Relaxed structures from a DFT study of the reaction N2* → 2 N* on Si-terminated tetragonal MoSi2(112) precovered with 9.7 N per nm²

They can include metastable forms and reference structures, such as a clean host or a free molecule. Learned potentials proposed many of the starting structures, and made any amorphous part.

A slab (Mo24N12Si60), relaxed in rev-vdW-DF2 with the first 48 atoms held:
96
Lattice="12.8556 0 0 -3.222 9.6417 0 0 0 22.5" pbc="T T F"
Si 3.178 3.18 6
Si 9.606 3.18 6
Si -0.039 6.394 6
Si 6.389 6.394 6
Si 3.172 9.608 6
Si 9.6 9.608 6
Si 5.609 2.397 6.673
Si 12.036 2.397 6.673
Si 2.392 5.611 6.673
Si 8.82 5.611 6.673
Si -0.825 8.825 6.673
Si 5.603 8.825 6.673
Mo 1.581 1.583 7.321
Mo 8.009 1.583 7.321
Mo 4.793 4.797 7.321
Mo 11.22 4.797 7.321
Mo 1.576 8.011 7.321
Mo 8.004 8.011 7.321
Si 3.982 0.769 7.968
Si 10.41 0.769 7.968
Si 0.765 3.983 7.968
Si 7.193 3.983 7.968
Si 3.977 7.197 7.968
Si 10.404 7.197 7.968
Si 3.196 3.199 8.641
Si 9.624 3.199 8.641
Si -0.02 6.413 8.641
Si 6.407 6.413 8.641
Si 3.191 9.627 8.641
Si 9.619 9.627 8.641
Mo 5.597 2.385 9.289
Mo 12.024 2.385 9.289
Mo 2.38 5.599 9.289
Mo 8.808 5.599 9.289
Mo -0.836 8.813 9.289
Mo 5.591 8.813 9.289
Si 1.57 1.571 9.937
Si 7.997 1.571 9.937
Si 4.781 4.785 9.937
Si 11.209 4.785 9.937
Si 1.564 7.999 9.937
Si 7.992 7.999 9.937
Si 4 0.787 10.609
Si 10.428 0.787 10.609
Si 0.784 4.001 10.609
Si 7.212 4.001 10.609
Si 3.995 7.215 10.609
Si 10.423 7.215 10.609
Mo 9.618 3.178 11.201
Mo 6.405 6.42 11.183
Mo 3.201 3.196 11.262
Mo -0.04 6.4 11.26
Mo 9.614 9.61 11.273
Mo 6.389 0.044 11.445
Si 12.022 2.388 11.846
Si 5.606 2.511 11.844
Si -0.804 8.746 11.928
Si 5.611 8.768 11.942
Si 8.763 5.542 11.951
Si 2.375 5.633 12.005
Si 1.546 1.597 12.444
Si 8.191 1.589 12.449
Si 4.912 4.912 12.498
Si 11.218 4.877 12.481
Si 8.059 7.975 12.5
Si 1.612 7.956 12.886
Mo 10.53 0.72 13.198
Mo 3.9 0.944 13.171
Mo 7.222 3.942 13.162
Mo 0.757 3.965 13.192
Mo 4.102 7.197 13.257
Mo 10.376 7.19 13.299
Si 9.408 9.546 13.922
Si 6.542 0.707 14.145
Si 2.712 2.833 14.111
N 7.699 2.121 14.203
Si 11.739 2.817 14.291
Si -0.667 8.984 14.361
N 0.679 7.854 14.511
Si 5.774 8.796 14.517
Si 9.351 2.151 14.654
Si 2.987 5.471 14.744
Si 7.019 5.88 14.722
Si 0.144 6.222 14.692
N 5.908 7.123 14.739
N 5.195 1.568 14.791
N 4.084 8.979 14.787
N 8.707 6.145 14.904
N -2.282 8.827 14.906
Si 5.299 3.275 14.967
N 3.711 3.891 15.115
N 1.345 5.153 15.115
Si 10.073 5.229 15.116
N 10.245 3.519 15.224
N -1.453 6.215 15.169
N 6.569 4.322 15.273
